Relaxed surfaces of HfGeSe (P4/nmm)

Miller indices refer to the conventional cell with roughly a = 3.7 Å, c = 8.2 Å. A slab's termination, or an adsorbate's site, needn't be the most stable one. Unless it was free, the lattice is the bulk crystal's, which may come from another functional.

A (001) slab (4 Ge, 4 Hf and 4 Se atoms), relaxed in r2SCAN+rVV10:
12
Lattice="3.6929 0 0 0 3.6929 0 0 0 29.4063" pbc="T T F"
Se 2.77 2.77 7.387
Hf 0.923 0.923 8.487
Ge 2.77 0.923 10.607
Ge 0.923 2.77 10.607
Hf 2.77 2.77 12.754
Se 0.923 0.923 13.721
Se 2.77 2.77 15.685
Hf 0.923 0.923 16.652
Ge 2.77 0.923 18.799
Ge 0.923 2.77 18.799
Hf 2.77 2.77 20.919
Se 0.923 0.923 22.019

A (111) slab (10 Ge, 10 Hf and 10 Se atoms), relaxed in r2SCAN+rVV10:
30
Lattice="5.2226 0 0 2.6113 8.5972 0 0 0 26.1412" pbc="T T F"
Se 2.611 2.498 7.645
Hf 5.223 1.632 7.887
Ge 3.926 7.782 7.988
Ge 6.519 7.782 7.988
Se 5.223 4.436 8.307
Hf 2.611 5.29 8.749
Hf 2.611 0.867 10.02
Se 5.223 1.778 10.423
Ge 3.92 7.026 10.513
Ge 6.525 7.026 10.513
Se 2.611 3.652 10.87
Hf 5.223 4.562 11.144
Hf 5.223 0.04 12.514
Se 2.611 0.976 12.761
Ge 3.919 6.218 13.071
Ge 6.526 6.218 13.071
Se 5.223 2.863 13.38
Hf 2.611 3.798 13.627
Hf 5.223 7.874 14.997
Se 5.223 0.186 15.271
Ge 3.92 5.41 15.628
Ge 6.525 5.41 15.628
Se 2.611 2.06 15.719
Hf 5.223 2.971 16.121
Hf 2.611 7.146 17.392
Se 5.223 7.999 17.834
Ge 3.926 4.654 18.153
Ge 6.519 4.654 18.153
Hf 2.611 2.206 18.255
Se 5.223 1.34 18.496

A (101) slab (10 Ge, 10 Hf and 10 Se atoms), relaxed in r2SCAN+rVV10:
30
Lattice="3.6929 0 0 0 8.9851 0 0 0 30.9617" pbc="T T F"
Se 2.77 1.729 7.463
Ge 2.77 6.912 7.698
Hf 0.923 0.153 8.733
Hf 2.77 4.274 8.844
Ge 0.923 6.369 9.397
Se 0.923 2.71 10.066
Se 2.77 0.166 10.823
Ge 2.77 5.57 11.265
Hf 2.77 2.846 12.112
Hf 0.923 7.528 12.117
Ge 0.923 4.834 12.923
Se 0.923 1.202 13.374
Se 2.77 7.646 14.219
Ge 2.77 4.045 14.658
Hf 2.77 1.327 15.466
Hf 0.923 6.019 15.496
Ge 0.923 3.3 16.303
Se 0.923 8.684 16.742
Se 2.77 6.144 17.587
Ge 2.77 2.512 18.038
Hf 0.923 4.5 18.849
Hf 2.77 8.803 18.845
Ge 0.923 1.776 19.697
Se 0.923 7.18 20.138
Se 2.77 4.636 20.895
Ge 2.77 0.976 21.565
Hf 0.923 3.071 22.118
Hf 2.77 7.193 22.228
Ge 0.923 0.433 23.263
Se 0.923 5.617 23.499

A (212) slab (14 Ge, 14 Hf and 14 Se atoms), relaxed in r2SCAN+rVV10:
42
Lattice="8.2576 0 0 1.6515 8.832 0 0 0 25.6948" pbc="T T F"
Se 8.728 7.39 7.458
Ge 7.862 2.19 7.777
Hf 2.733 8.53 8.274
Ge 2.053 2.308 8.529
Hf 8.816 4.726 8.721
Se 5.349 7.993 8.867
Se 2.975 5.809 8.976
Ge 4.559 2.663 9.197
Hf 6.168 0.344 9.421
Ge 6.999 2.984 10.073
Hf 5.307 5.284 10.199
Se 7.82 6.454 10.518
Se 2.007 8.601 10.699
Ge 1.242 3.217 10.906
Hf 2.91 0.926 10.966
Ge 3.723 3.525 11.66
Hf 2.067 5.866 11.653
Se 5.381 0.365 12.053
Se 4.532 7.067 12.088
Hf 7.823 1.594 12.542
Ge 6.175 3.861 12.475
Ge 8.689 4.168 13.22
Hf 7.04 6.435 13.152
Se 2.074 0.963 13.607
Se 9.483 7.665 13.642
Hf 4.539 2.163 14.042
Ge 2.883 4.504 14.034
Hf 3.697 7.103 14.729
Ge 5.364 4.812 14.789
Se 6.25 8.26 14.996
Se 7.043 1.575 15.177
Hf 1.299 2.745 15.496
Ge 7.864 5.046 15.622
Hf 8.695 7.685 16.274
Ge 2.047 5.366 16.498
Se 3.631 2.22 16.719
Se 1.258 0.036 16.828
Hf 6.047 3.303 16.973
Ge 4.553 5.721 17.166
Hf 5.524 8.331 17.421
Ge 7.002 5.84 17.917
Se 6.135 0.64 18.237

A (201) slab (12 Ge, 12 Hf and 12 Se atoms), relaxed in r2SCAN+rVV10:
36
Lattice="3.6929 0 0 0 16.7932 0 0 0 25.8075" pbc="T T F"
Ge 2.77 16.494 7.578
Se 2.77 11.48 8.092
Hf 0.923 1.776 8.423
Se 0.923 4.507 8.362
Ge 2.77 7.891 8.961
Hf 2.77 14.001 9.136
Ge 0.923 16.089 9.374
Hf 0.923 10.109 9.645
Se 2.77 2.31 10.204
Hf 2.77 5.245 10.274
Se 0.923 12.765 10.633
Ge 0.923 7.46 10.681
Ge 2.77 15.727 11.362
Se 2.77 10.465 11.698
Hf 0.923 1.014 11.789
Se 0.923 3.981 12.078
Ge 2.77 7.001 12.629
Hf 2.77 13.264 12.638
Hf 0.923 9.084 13.169
Ge 0.923 15.347 13.178
Se 2.77 1.573 13.729
Hf 2.77 4.54 14.019
Se 0.923 11.883 14.109
Ge 0.923 6.621 14.446
Ge 2.77 14.888 15.127
Se 2.77 9.583 15.175
Hf 0.923 0.309 15.534
Se 0.923 3.244 15.603
Hf 2.77 12.238 16.162
Ge 2.77 6.258 16.434
Hf 0.923 8.347 16.672
Ge 0.923 14.457 16.846
Se 2.77 1.047 17.445
Hf 2.77 3.778 17.384
Se 0.923 10.867 17.715
Ge 0.923 5.853 18.23

A (313) slab (20 Ge, 20 Hf and 20 Se atoms), relaxed in r2SCAN+rVV10:
60
Lattice="8.9851 0 0 -1.5178 11.5789 0 0 0 26.5141" pbc="T T F"
Se 0.154 10.072 7.495
Ge 5.4 10.187 7.766
Se 0.162 6.495 8.513
Hf 0.11 0.384 8.551
Ge 5.373 6.557 8.78
Hf 2.742 10.467 8.818
Ge 6.347 0.818 8.885
Se 2.736 1.026 9.343
Hf 7.594 8.6 9.262
Se 0.16 2.957 9.484
Ge 5.537 3.096 9.842
Hf 2.723 6.912 9.852
Ge 4.823 8.814 9.878
Hf 7.532 5.112 10.277
Se 1.187 9.021 10.487
Hf 2.813 3.239 10.86
Se -1.35 10.921 10.86
Ge 4.781 5.334 10.973
Ge 4.074 11.138 11.111
Hf 7.555 1.589 11.417
Se 1.197 5.434 11.488
Se 7.626 7.461 11.771
Hf 1.321 11.378 11.894
Ge 4.85 1.822 12.122
Ge 4.038 7.584 12.18
Hf 5.975 9.583 12.522
Se 1.207 1.91 12.593
Se 7.644 3.976 12.798
Hf 1.329 7.826 12.984
Ge 4.059 4.062 13.253
Ge 3.286 9.856 13.261
Hf 6.016 6.092 13.53
Se -0.299 9.943 13.716
Se 7.656 0.43 13.921
Hf 1.371 4.335 13.992
Ge 3.307 6.334 14.334
Ge 4.014 0.517 14.392
Hf 6.025 2.54 14.62
Se -0.281 6.458 14.744
Se 6.148 8.485 15.026
Hf 1.308 0.751 15.098
Ge 3.271 2.78 15.403
Ge 2.565 8.585 15.541
Se -0.29 2.997 15.654
Hf 4.533 10.68 15.654
Se 6.159 4.898 16.027
Hf -0.186 8.807 16.238
Ge 2.522 5.104 16.636
Hf 4.623 7.006 16.662
Ge 1.809 10.823 16.672
Se 7.186 10.961 17.03
Se 6.127 1.314 17.172
Hf -0.248 5.318 17.252
Ge 2.516 1.522 17.629
Hf 4.603 3.451 17.696
Ge 1.972 7.362 17.734
Hf -0.232 1.956 17.963
Se 7.184 7.424 18.001
Ge 1.946 3.731 18.748
Se 7.191 3.847 19.019

A (302) slab (18 Ge, 18 Hf and 18 Se atoms), relaxed in r2SCAN+rVV10:
54
Lattice="3.6929 0 0 0 25.6592 0 0 0 26.768" pbc="T T F"
Se 2.77 2.061 7.553
Ge 2.77 24.07 8.306
Se 2.77 19.036 8.62
Hf 2.77 4.584 8.706
Ge 0.923 6.716 8.745
Hf 0.923 0.702 9.065
Ge 2.77 15.3 9.288
Se 2.77 10.182 9.645
Hf 2.77 21.625 9.757
Se 0.923 3.328 10.117
Hf 0.923 17.619 10.074
Ge 0.923 23.747 10.056
Ge 2.77 6.526 10.564
Hf 2.77 12.813 10.74
Ge 0.923 14.957 11.028
Se 2.77 1 11.14
Hf 0.923 8.717 11.057
Se 0.923 20.263 11.155
Ge 2.77 23.214 12.029
Hf 2.77 3.835 12.067
Se 0.923 11.427 12.135
Se 2.77 17.882 12.144
Ge 0.923 5.962 12.483
Hf 0.923 25.257 12.61
Ge 2.77 14.402 13
Se 2.77 9.025 13.187
Hf 2.77 20.654 13.182
Se 0.923 2.412 13.581
Hf 0.923 16.442 13.586
Ge 0.923 22.694 13.768
Hf 2.77 11.839 14.158
Ge 2.77 5.475 14.285
Se 2.77 0.01 14.633
Se 0.923 19.214 14.624
Hf 0.923 7.601 14.701
Ge 0.923 13.882 14.739
Se 0.923 10.437 15.628
Se 2.77 16.833 15.613
Hf 2.77 2.72 15.711
Ge 2.77 22.139 15.74
Hf 0.923 24.284 16.028
Ge 0.923 4.911 16.204
Se 2.77 8.109 16.651
Ge 2.77 13.349 16.712
Hf 2.77 19.477 16.694
Hf 0.923 15.472 17.011
Se 0.923 1.255 17.123
Ge 0.923 21.796 17.48
Hf 2.77 10.735 17.703
Ge 2.77 4.721 18.023
Hf 0.923 6.853 18.062
Se 0.923 18.06 18.148
Ge 0.923 13.026 18.462
Se 0.923 9.376 19.215

A (201) slab (12 Ge, 12 Hf and 12 Se atoms), relaxed in r2SCAN+rVV10:
36
Lattice="3.6929 0 0 0 16.7932 0 0 0 26.242" pbc="T T F"
Se 2.77 2.377 7.494
Ge 0.923 7.095 8.429
Hf 2.77 4.964 8.498
Ge 2.77 15.562 8.467
Hf 0.923 1.108 9.084
Se 2.77 10.563 9.131
Se 0.923 3.793 9.978
Hf 2.77 13.206 10.084
Ge 0.923 15.35 10.232
Ge 2.77 6.996 10.257
Hf 0.923 9.197 10.642
Se 2.77 1.539 11.132
Se 0.923 11.939 11.57
Hf 2.77 4.419 11.899
Ge 0.923 6.559 12.207
Ge 2.77 14.959 12.236
Hf 0.923 0.243 12.684
Se 2.77 9.633 12.755
Se 0.923 3.1 13.487
Hf 2.77 12.49 13.558
Ge 2.77 6.174 14.035
Ge 0.923 14.567 14.006
Hf 0.923 8.314 14.343
Se 2.77 0.794 14.672
Se 0.923 11.193 15.11
Hf 2.77 3.536 15.6
Ge 0.923 5.737 15.985
Ge 2.77 14.176 16.01
Hf 0.923 16.32 16.158
Se 2.77 8.94 16.264
Se 0.923 2.169 17.111
Hf 2.77 11.625 17.158
Hf 0.923 7.768 17.744
Ge 2.77 5.638 17.813
Ge 0.923 13.964 17.775
Se 0.923 10.356 18.748

A (211) slab (14 Ge, 14 Hf and 14 Se atoms), relaxed in r2SCAN+rVV10:
42
Lattice="8.2576 0 0 -3.303 8.3559 0 0 0 25.9136" pbc="T T F"
Se 3.807 6.013 7.398
Ge 5.322 1.026 7.675
Hf 3.897 3.333 8.302
Ge 7.818 1.103 8.373
Hf -2.223 7.031 8.432
Se 6.314 4.268 8.705
Ge 2.062 1.262 8.931
Se 0.375 6.375 8.981
Hf 2.841 7.458 9.629
Hf 0.389 3.512 9.806
Ge 4.544 1.381 10.082
Se 2.868 4.623 10.347
Ge 7.009 1.531 10.877
Se 5.324 6.695 10.853
Hf 5.374 3.843 11.35
Hf -0.405 7.799 11.32
Ge 1.238 1.698 11.74
Se -0.417 4.937 11.972
Se 2.066 7.03 12.297
Ge 3.704 1.873 12.564
Hf 2.096 4.129 12.912
Hf 4.51 8.144 13.001
Ge 6.205 2.044 13.35
Se 4.54 5.243 13.617
Se -1.235 7.336 13.942
Ge 0.413 2.219 14.174
Hf 4.535 0.074 14.564
Hf -1.246 4.474 14.594
Ge 2.9 2.386 15.037
Se 1.282 5.578 15.06
Se 3.738 7.65 15.567
Ge 5.365 2.536 15.832
Hf 1.262 0.405 16.108
Hf 3.765 4.815 16.284
Se -2.027 5.898 16.932
Ge -0.411 2.655 16.982
Se 0.292 8.005 17.209
Ge 2.091 2.814 17.541
Hf 0.571 5.242 17.481
Hf 6.012 0.584 17.612
Ge 4.587 2.891 18.239
Se 2.799 6.26 18.516

A (312) slab (20 Ge, 20 Hf and 20 Se atoms), relaxed in r2SCAN+rVV10:
60
Lattice="9.7144 0 0 4.099 10.2393 0 0 0 26.7722" pbc="T T F"
Se 7.149 0.505 7.457
Ge 0.841 1.845 8.222
Ge 7.711 6.969 8.288
Se 5.636 3.709 8.525
Hf 8.959 9.432 8.562
Hf 13.25 9.492 8.674
Ge 6.236 10.04 9.084
Se 11.005 7.917 9.19
Ge 9.05 4.964 9.251
Hf 7.835 2.361 9.453
Hf 3.319 2.393 9.567
Se 4.271 7.037 9.597
Se 5.48 0.975 10.395
Ge 10.431 3.107 10.445
Hf 6.448 5.536 10.441
Ge 7.606 8.144 10.546
Hf 11.539 5.722 10.647
Se 8.499 0.082 10.981
Se 4.02 4.228 11.402
Ge 8.976 6.249 11.611
Ge 2.102 1.142 11.673
Hf 5.109 8.769 11.695
Hf 10.147 8.883 11.724
Se 7.089 3.238 11.974
Se 12.344 7.452 12.569
Hf 4.639 1.871 12.836
Ge 7.608 9.52 12.844
Hf 9.312 1.821 12.872
Ge 10.415 4.404 12.862
Se 5.692 6.426 13.028
Se 6.83 0.441 13.745
Ge 2.107 2.463 13.91
Hf 3.21 5.046 13.9
Hf 7.884 4.997 13.936
Ge 9.013 7.587 13.928
Se 4.277 9.655 14.203
Se 5.433 3.63 14.798
Hf 6.474 8.223 15.049
Ge 10.42 5.725 15.099
Hf 11.512 8.338 15.078
Ge 3.546 0.618 15.161
Se 8.502 2.639 15.37
Se 4.023 6.785 15.791
Hf 0.983 1.145 16.125
Ge 9.015 8.962 16.226
Hf 6.074 1.332 16.332
Ge 2.091 3.76 16.327
Se 7.042 5.893 16.377
Hf 9.203 4.474 17.205
Se 12.35 10.069 17.176
Hf 4.687 4.506 17.319
Ge 3.472 1.904 17.521
Se 5.616 9.189 17.582
Ge 10.385 7.067 17.688
Hf 3.371 7.614 18.098
Se 6.886 3.158 18.247
Hf 7.662 7.674 18.21
Ge 8.91 10.138 18.484
Ge 11.681 5.022 18.551
Se 5.373 6.362 19.315
